Relaxed crystal structures

Sr2ScMoO6 (I4/m), relaxed in r2SCAN:
{"group": "I4/m", "cell": {"a": 5.63, "c": 8.109}, "sites": [["Sr", "4d", 0, 0.5, 0.25], ["Sc", "2b", 0, 0, 0.5], ["Mo", "2a", 0, 0, 0], ["O", "4e", 0, 0, 0.2435], ["O", "8h", 0.2835, 0.2001, 0]]}

Na2MoTcO6 (I4/m), relaxed in r2SCAN:
{"group": "I4/m", "cell": {"a": 5.397, "c": 7.733}, "sites": [["Na", "4d", 0, 0.5, 0.25], ["Tc", "2b", 0, 0, 0.5], ["Mo", "2a", 0, 0, 0], ["O", "4e", 0, 0, 0.2475], ["O", "8h", 0.2886, 0.2057, 0]]}

Na2MoTcO6 (P-1), relaxed in r2SCAN:
{"group": "P-1", "cell": {"a": 5.404, "b": 5.405, "c": 5.41, "alpha": 119.94, "beta": 119.58, "gamma": 90.35}, "sites": [["Na", "2i", 0.2489, 0.7574, 0.506], ["Mo", "1a", 0, 0, 0], ["Tc", "1e", 0.5, 0.5, 0], ["O", "2i", 0.2161, 0.2176, 0.4946], ["O", "2i", 0.2402, 0.312, 0.0588], ["O", "2i", 0.2847, 0.7908, 0.0022]]}

Li2MoTcO6 (R3), relaxed in r2SCAN:
{"group": "R3", "cell": {"a": 5.071, "c": 13.517}, "sites": [["Li", "3a", 0, 0, 0.28], ["Li", "3a", 0, 0, 0.785], ["Mo", "3a", 0, 0, -0.0022], ["Tc", "3a", 0, 0, 0.497], ["O", "9b", 0.0437, 0.3322, 0.0727], ["O", "9b", 0.656, 0.9501, 0.5757]]}
